Relaxed point defects in Ti8GeSi7 (P-1)

Each is one defect in a periodic cell, named by the atoms that it adds and removes. Nearby atoms may have rearranged, and its site needn't be the most stable one. Unless it was free, the lattice is the bulk crystal's, which may come from another functional.

One interstitial H atom (Ge2HSi14Ti16), relaxed in r2SCAN with the lattice free:
33
Lattice="8.2418 0.031 -0.0008 -2.1557 7.9373 -0.0008 -5.1973 3.9532 7.2885" pbc="T T T"
H -0.466 0.707 0.881
Si 5.365 1.254 0.899
Si 2.2 2.387 0.881
Ti -0.525 2.684 0.904
Ti 4.328 3.807 0.902
Ge 0.249 5.156 0.879
Si 5.237 6.314 0.881
Ti 2.525 6.75 0.88
Ti -0.872 7.769 0.879
Si 0.912 1.615 2.737
Si 5.87 2.765 2.699
Ti 1.784 4.163 2.726
Ti -1.598 5.183 2.719
Si 3.91 5.579 2.709
Si 0.675 6.732 2.715
Ti -3.43 8.131 2.659
Ti 1.447 9.172 2.728
Ti -0.535 2.761 4.519
Ti 4.368 3.805 4.526
Si 0.256 5.196 4.514
Si -2.982 6.36 4.502
Ti 2.525 6.748 4.51
Ti -0.851 7.766 4.506
Si -4.939 9.166 4.52
Si 0.054 10.354 4.547
Ti -1.599 5.18 6.329
Si -4.289 5.569 6.313
Ti -3.416 8.116 6.317
Ti 1.455 9.217 6.325
Si -1.291 9.531 6.34
Si -4.518 10.686 6.334
Ti 1.768 4.172 6.396
Ge 0.683 6.765 6.353

One interstitial N atom (Ge4NSi28Ti32), relaxed in r2SCAN with the lattice free:
65
Lattice="5.2316 -3.9884 -7.2657 -5.2359 3.9825 -7.2635 6.0811 7.973 0.0021" pbc="T T T"
Si 2.119 2.409 -13.653
Si 5.213 6.37 -13.623
Ti 3.438 1.243 -11.799
Si 0.785 1.603 -11.807
Ti 1.739 4.161 -11.79
Ti 6.613 5.241 -11.789
Si 3.878 5.571 -11.807
Ti 4.741 8.148 -11.802
Ti 1.265 -0.166 -10.01
Si 5.458 1.307 -10.029
Si 2.109 2.423 -9.963
Ti -0.592 2.765 -9.97
Ti 4.32 3.762 -10.002
Si 0.217 5.193 -9.977
Si 8.468 5.167 -10.008
Si 5.214 6.365 -9.987
Ti 2.498 6.739 -9.998
Si 3.256 9.195 -9.972
Ti 6.976 0.186 -8.264
Ge 2.872 -1.206 -8.236
Ti 3.593 1.27 -8.243
Si 5.882 2.773 -8.19
Ti 10.004 4.153 -8.182
Ti 6.638 5.197 -8.179
Si 3.893 5.555 -8.17
Ge 0.648 6.777 -8.169
Ti 4.79 8.133 -8.185
Ti 1.398 9.231 -8.189
Si 0.829 1.596 -8.148
Si -2.376 2.749 -8.144
Ti 1.717 4.174 -8.104
Ti -1.635 5.196 -8.129
Ti 4.651 -1.264 -6.366
Ti 1.312 -0.235 -6.387
Ge 5.446 1.179 -6.391
Si 2.222 2.343 -6.359
Ti 7.722 2.761 -6.367
Ti -3.946 3.816 -6.362
Ti 4.372 3.778 -6.362
Si 8.482 5.196 -6.358
Si 5.245 6.363 -6.363
Ge 3.225 9.116 -6.36
Si 0.208 5.249 -6.269
Ti 2.477 6.651 -6.312
Ti -0.928 7.746 -6.322
Ti -0.527 2.775 -6.216
N -0.111 4.213 -4.607
Si 2.826 -1.266 -4.544
Ti 3.637 1.168 -4.526
Si 0.96 1.437 -4.544
Si -2.53 2.709 -4.533
Si 5.883 2.735 -4.526
Ti 1.859 4.085 -4.541
Ti 6.654 5.186 -4.537
Si 3.955 5.568 -4.539
Si 0.672 6.871 -4.536
Ti 4.816 8.16 -4.525
Ti -0.511 2.802 -2.919
Ti 1.326 -0.238 -2.686
Si 2.226 2.341 -2.728
Ti 4.353 3.782 -2.739
Si 5.239 6.373 -2.722
Ti 2.48 6.712 -2.749
Si 0.831 1.599 -0.945
Si 3.894 5.562 -0.912

One interstitial F atom (FGe4Si28Ti32), relaxed in r2SCAN with the lattice free:
65
Lattice="5.2221 -3.9666 -7.301 -5.2251 3.9685 -7.3022 6.1075 7.9871 -0.0027" pbc="T T T"
Si 2.14 2.232 -13.697
Si 5.243 6.378 -13.699
Ti 3.611 1.24 -11.868
Si 0.848 1.564 -11.852
Ti 6.67 5.217 -11.852
Ti 4.809 8.18 -11.868
Ti 1.735 4.166 -11.805
Si 4.021 5.641 -11.797
Si 5.44 1.261 -10.052
Si 2.171 2.406 -10.055
Ti -0.559 2.769 -10.062
Si 0.21 5.215 -10.057
Si 8.507 5.233 -10.056
Ti 2.517 6.758 -10.077
Si 3.288 9.217 -10.058
Ti 1.294 -0.175 -10.05
Ti 4.353 3.797 -10.046
Si 5.291 6.397 -10.012
Ti 6.959 0.197 -8.292
Ti 3.551 1.294 -8.282
Ti 1.457 9.239 -8.252
Ge 2.835 -1.175 -8.21
Si 0.837 1.609 -8.223
Si -2.387 2.761 -8.244
Si 5.871 2.77 -8.225
Ti 1.749 4.175 -8.231
Ti 10.031 4.208 -8.225
Ti -1.618 5.199 -8.219
Ti 6.668 5.202 -8.198
Si 3.915 5.591 -8.227
Ge 0.683 6.781 -8.226
Ti 4.816 8.167 -8.241
Ti 4.702 -1.265 -6.375
Ti 1.275 -0.164 -6.372
F 7.737 0.753 -6.393
Ge 5.235 1.226 -6.398
Si 2.167 2.409 -6.395
Ti -0.557 2.778 -6.396
Ti 7.727 2.863 -6.399
Ti -3.933 3.756 -6.398
Ti 4.329 3.83 -6.399
Si 0.243 5.204 -6.377
Si 8.519 5.253 -6.38
Si 5.25 6.39 -6.398
Ti 2.521 6.709 -6.375
Ti -0.826 7.751 -6.367
Ge 3.283 9.169 -6.4
Si 2.827 -1.223 -4.576
Si 0.84 1.61 -4.568
Si 5.868 2.77 -4.569
Ti 1.753 4.179 -4.556
Ti 6.674 5.211 -4.591
Si 3.92 5.589 -4.567
Si 0.676 6.728 -4.564
Ti 4.819 8.167 -4.561
Ti 3.542 1.243 -4.517
Si -2.391 2.758 -4.549
Ti 1.316 -0.184 -2.759
Ti 4.333 3.805 -2.765
Si 5.285 6.406 -2.784
Si 2.18 2.397 -2.738
Ti -0.54 2.769 -2.748
Ti 2.5 6.755 -2.739
Si 4.018 5.64 -0.998
Si 0.847 1.563 -0.94

One interstitial O atom (Ge4OSi28Ti32), relaxed in r2SCAN with the lattice free:
65
Lattice="5.1863 -3.9777 -7.3422 -5.2148 3.9489 -7.3447 6.0764 7.973 0.0248" pbc="T T T"
Si 2.183 2.33 -13.771
Si 5.193 6.357 -13.751
Si 0.852 1.551 -11.948
Ti 1.744 4.122 -11.927
Ti 6.597 5.242 -11.883
Si 3.874 5.554 -11.915
Ti 4.75 8.134 -11.921
Ti 3.571 1.239 -11.844
Ti -0.585 2.691 -10.166
Si 0.2 5.171 -10.162
Ti 1.262 -0.21 -10.128
Si 5.417 1.239 -10.059
Si 2.141 2.373 -10.093
Ti 4.3 3.79 -10.053
Si 8.437 5.213 -10.088
Si 5.19 6.362 -10.075
Ti 2.475 6.703 -10.105
Si 3.226 9.157 -10.103
Ti -1.713 5.163 -8.358
Ge 2.801 -1.197 -8.256
Ti 6.941 0.164 -8.267
Ti 3.567 1.262 -8.272
Si 0.855 1.522 -8.282
Si -2.441 2.689 -8.321
Ti 1.74 4.111 -8.266
Ge 0.661 6.824 -8.265
Ti 4.757 8.13 -8.271
Ti 1.409 9.234 -8.274
Si 5.844 2.757 -8.248
Ti 9.946 4.168 -8.243
Ti 6.598 5.2 -8.233
Si 3.874 5.57 -8.234
O -0.135 4.301 -7.487
Ti 4.641 -1.277 -6.404
Ti 1.257 -0.202 -6.395
Ge 5.402 1.181 -6.419
Si 2.158 2.373 -6.411
Ti -0.562 2.684 -6.437
Ti 7.679 2.761 -6.405
Ti -3.908 3.765 -6.444
Ti 4.322 3.789 -6.411
Si 8.435 5.201 -6.389
Si 5.195 6.367 -6.401
Ti 2.443 6.676 -6.377
Ti -0.865 7.742 -6.373
Ge 3.222 9.128 -6.404
Si 0.228 5.339 -6.226
Si 2.788 -1.247 -4.603
Ti 3.545 1.215 -4.583
Si 0.834 1.577 -4.583
Si -2.383 2.756 -4.586
Si 5.84 2.759 -4.57
Ti 1.721 4.174 -4.556
Ti 6.607 5.204 -4.576
Si 3.879 5.564 -4.566
Si 0.671 6.803 -4.472
Ti 4.767 8.133 -4.541
Ti 1.281 -0.184 -2.764
Si 2.137 2.4 -2.781
Ti -0.556 2.759 -2.769
Ti 4.296 3.787 -2.762
Si 5.204 6.371 -2.738
Ti 2.499 6.742 -2.704
Si 0.838 1.59 -0.923
Si 3.895 5.561 -0.891

One interstitial He atom (Ge4HeSi28Ti32), relaxed in r2SCAN with the lattice free:
65
Lattice="5.2151 -3.9778 -7.3055 -5.2176 3.9824 -7.3077 6.0626 7.9645 -0.0044" pbc="T T T"
Si 2.147 2.358 -13.695
Si 5.155 6.53 -13.703
Ti 3.59 1.214 -11.874
Si 0.85 1.576 -11.864
Ti 1.755 4.157 -11.862
Si 3.894 5.583 -11.887
Ti 6.619 5.249 -11.783
Ti 4.741 8.18 -11.844
Ti 1.291 -0.193 -10.065
Ti 4.345 3.789 -10.06
Si 0.209 5.188 -10.068
Si 8.467 5.204 -10.063
Ti 2.502 6.736 -10.076
Si 5.429 1.217 -10.029
Si 2.184 2.388 -10.05
Ti -0.555 2.754 -10.047
Si 5.204 6.376 -10.036
Si 3.253 9.202 -10.046
Ti 1.409 9.279 -8.313
Ge 2.828 -1.183 -8.215
Ti 6.972 0.172 -8.226
Ti 3.583 1.269 -8.236
Si 0.853 1.585 -8.22
Si -2.378 2.752 -8.231
Si 5.857 2.756 -8.238
Ti 1.733 4.15 -8.22
Ti 9.954 4.196 -8.246
Ti -1.63 5.189 -8.204
Ti 6.627 5.185 -8.226
Si 3.903 5.544 -8.233
Ge 0.663 6.733 -8.243
Ti 4.782 8.133 -8.231
Ti 4.664 -1.278 -6.368
Ti 1.288 -0.184 -6.367
Ge 5.419 1.184 -6.39
Si 2.18 2.386 -6.388
Ti -0.555 2.746 -6.391
Ti 7.674 2.785 -6.391
Ti -3.897 3.778 -6.393
Ti 4.346 3.788 -6.394
Si 0.22 5.185 -6.373
Si 8.448 5.212 -6.375
Si 5.231 6.346 -6.394
Ti 2.553 6.593 -6.373
Ti -0.978 7.752 -6.371
Ge 3.224 9.12 -6.397
He 0.698 8.28 -6.35
Si 2.82 -1.234 -4.561
Si 0.856 1.584 -4.559
Si -2.383 2.747 -4.551
Ti 1.736 4.15 -4.555
Ti 6.632 5.194 -4.555
Si 3.907 5.542 -4.552
Ti 4.784 8.132 -4.563
Ti 3.575 1.218 -4.547
Si 5.852 2.754 -4.544
Si 0.653 6.665 -4.531
Ti -0.538 2.749 -2.753
Si 5.198 6.382 -2.752
Ti 1.312 -0.203 -2.733
Si 2.19 2.376 -2.73
Ti 4.324 3.797 -2.744
Ti 2.486 6.731 -2.728
Si 0.848 1.572 -0.915
Si 3.894 5.578 -0.898

One interstitial B atom (BGe4Si28Ti32), relaxed in r2SCAN with the lattice free:
65
Lattice="5.1854 -3.9631 -7.3542 -5.1863 3.9615 -7.3519 6.0489 7.9572 -0.0016" pbc="T T T"
Si 2.171 2.386 -13.794
Si 5.197 6.344 -13.795
Ti 6.583 5.203 -11.956
Ti 3.584 1.242 -11.947
Si 0.888 1.61 -11.917
Ti 1.758 4.156 -11.929
Si 3.882 5.575 -11.917
Ti 4.759 8.15 -11.724
Si 8.386 5.248 -10.183
Ti 1.28 -0.166 -10.126
Si 5.42 1.25 -10.121
Si 2.183 2.407 -10.098
Ti -0.555 2.761 -10.103
Ti 4.338 3.787 -10.105
Si 0.23 5.195 -10.13
Si 5.228 6.313 -10.068
Ti 2.503 6.739 -10.104
Si 3.204 9.228 -10.068
Ti 9.952 4.179 -8.513
Ge 2.817 -1.165 -8.31
Ti 6.941 0.194 -8.311
Ti 3.589 1.283 -8.299
Si 0.856 1.597 -8.266
Si -2.385 2.777 -8.275
Si 5.872 2.756 -8.293
Ti 1.726 4.164 -8.26
Ti -1.607 5.197 -8.281
Ti 6.623 5.188 -8.271
Si 3.886 5.556 -8.259
Ge 0.649 6.766 -8.271
Ti 4.772 8.135 -8.314
Ti 1.407 9.216 -8.285
Ti 4.638 -1.308 -6.417
Ti 1.317 -0.185 -6.418
Ge 5.412 1.176 -6.443
Si 2.191 2.395 -6.439
Ti -0.545 2.774 -6.441
Ti 7.718 2.803 -6.442
Ti -3.944 3.809 -6.442
Ti 4.352 3.79 -6.444
B 10.167 4.347 -6.444
Si 0.209 5.203 -6.422
Si 8.407 5.236 -6.419
Si 5.225 6.374 -6.441
Ti 2.48 6.692 -6.42
Ti -0.891 7.788 -6.417
Ge 3.257 9.141 -6.442
Si 2.803 -1.211 -4.564
Ti 3.579 1.235 -4.588
Si 0.859 1.598 -4.615
Si -2.39 2.776 -4.605
Si 5.866 2.754 -4.592
Ti 1.728 4.168 -4.616
Ti 6.627 5.196 -4.605
Si 3.888 5.555 -4.624
Si 0.642 6.716 -4.607
Ti 4.775 8.136 -4.573
Ti 1.299 -0.172 -2.772
Si 2.189 2.399 -2.784
Ti -0.537 2.763 -2.8
Ti 4.317 3.794 -2.798
Si 5.222 6.318 -2.819
Ti 2.487 6.738 -2.798
Si 0.887 1.613 -0.964
Si 3.88 5.575 -0.965

One interstitial P atom (Ge4PSi28Ti32), relaxed in r2SCAN with the lattice free:
65
Lattice="5.2455 -3.9674 -7.3418 -5.2495 3.9693 -7.3436 6.1091 7.9547 -0.0022" pbc="T T T"
Si 2.135 2.434 -13.771
Si 5.232 6.373 -13.796
Ti 3.616 1.23 -11.977
Si 0.887 1.541 -12
Si 3.906 5.575 -11.959
Ti 4.779 8.159 -11.97
Ti 1.756 4.167 -11.917
Ti 6.636 5.212 -11.943
Ti -0.569 2.701 -10.34
Si 2.226 2.361 -10.164
Ti 1.273 -0.162 -10.124
Si 5.454 1.259 -10.126
Ti 4.387 3.804 -10.126
Si 0.231 5.24 -10.135
Si 8.491 5.207 -10.128
Si 5.259 6.391 -10.14
Ti 2.508 6.712 -10.124
Si 3.255 9.174 -10.131
Ge 2.827 -1.175 -8.277
Ti 6.984 0.214 -8.302
Ti 3.605 1.27 -8.305
Si 0.88 1.577 -8.277
Si -2.424 2.711 -8.303
Si 5.895 2.767 -8.3
P -0.201 3.717 -8.273
Ti 2.041 4.143 -8.286
Ti 10.003 4.172 -8.279
Ti 6.664 5.212 -8.281
Ti -1.859 5.302 -8.284
Si 4.014 5.629 -8.282
Ge 0.664 6.799 -8.281
Ti 4.819 8.156 -8.305
Ti 1.404 9.233 -8.307
Ti 7.739 2.766 -6.452
Ti -3.951 3.792 -6.498
Ti 4.657 -1.245 -6.401
Ti 1.28 -0.163 -6.427
Ge 5.442 1.211 -6.435
Si 2.233 2.36 -6.398
Ti 4.391 3.809 -6.442
Si 0.225 5.236 -6.426
Si 8.487 5.205 -6.432
Si 5.263 6.392 -6.424
Ti 2.5 6.659 -6.437
Ti -0.918 7.751 -6.429
Ge 3.246 9.124 -6.437
Ti -0.56 2.705 -6.211
Si 2.767 -1.222 -4.631
Ti 3.599 1.227 -4.56
Si 0.886 1.547 -4.557
Si -2.479 2.766 -4.566
Si 5.901 2.782 -4.6
Ti 1.737 4.175 -4.626
Ti 6.654 5.213 -4.599
Si 3.914 5.565 -4.604
Si 0.649 6.733 -4.603
Ti 4.804 8.151 -4.574
Si 2.135 2.433 -2.79
Ti -0.581 2.773 -2.807
Ti 4.329 3.783 -2.786
Si 5.23 6.373 -2.769
Ti 2.487 6.726 -2.776
Ti 1.294 -0.184 -2.728
Si 0.777 1.626 -0.939
Si 3.899 5.565 -0.939

One interstitial C atom (CGe4Si28Ti32), relaxed in r2SCAN with the lattice free:
65
Lattice="5.179 -3.9507 -7.349 -5.1801 3.9491 -7.3468 6.0591 7.9556 -0.0015" pbc="T T T"
Si 2.197 2.395 -13.742
Si 5.174 6.345 -13.732
Ti 3.585 1.229 -11.912
Si 0.852 1.634 -11.892
Ti 1.756 4.166 -11.911
Ti 6.612 5.207 -11.905
Si 3.881 5.566 -11.918
Ti 4.781 8.139 -11.934
Ti 1.289 -0.17 -10.125
Si 5.429 1.25 -10.103
Si 2.182 2.409 -10.086
Ti -0.559 2.778 -10.11
Ti 4.342 3.798 -10.092
Si 0.217 5.215 -10.118
Si 8.473 5.189 -10.1
Si 5.217 6.367 -10.095
Ti 2.497 6.734 -10.121
Si 3.275 9.177 -10.143
Ge 2.813 -1.176 -8.27
Ti 6.967 0.19 -8.294
Ti 3.59 1.275 -8.292
Si 0.839 1.6 -8.271
Si -2.319 2.736 -8.294
Si 5.86 2.764 -8.29
C -3.974 3.684 -8.269
Ti 10.069 4.15 -8.27
Ti 1.724 4.18 -8.268
Ti -1.625 5.168 -8.27
Ti 6.618 5.194 -8.271
Si 3.884 5.573 -8.273
Ge 0.673 6.807 -8.269
Ti 4.765 8.145 -8.293
Ti 1.444 9.322 -8.295
Si 2.184 2.409 -6.455
Ti 4.344 3.803 -6.456
Ti 4.667 -1.255 -6.432
Ti 1.291 -0.169 -6.411
Ge 5.421 1.201 -6.442
Ti -0.556 2.784 -6.44
Ti 7.677 2.777 -6.435
Si 0.211 5.213 -6.421
Si 8.469 5.188 -6.443
Si 5.22 6.368 -6.448
Ti 2.488 6.685 -6.416
Ti -0.861 7.765 -6.402
Ge 3.259 9.133 -6.407
Ti -3.885 3.778 -6.258
Si 2.85 -1.249 -4.648
Ti 3.569 1.228 -4.61
Si 0.845 1.64 -4.646
Si 5.842 2.778 -4.587
Ti 1.736 4.173 -4.609
Ti 6.631 5.21 -4.616
Si 3.887 5.558 -4.624
Si 0.658 6.71 -4.591
Ti 4.799 8.134 -4.592
Si -2.326 2.719 -4.53
Ti 1.301 -0.181 -2.938
Si 2.195 2.394 -2.8
Ti -0.504 2.745 -2.757
Ti 4.316 3.815 -2.787
Si 5.172 6.348 -2.812
Ti 2.493 6.719 -2.767
Si 0.886 1.633 -0.922
Si 3.905 5.583 -0.924
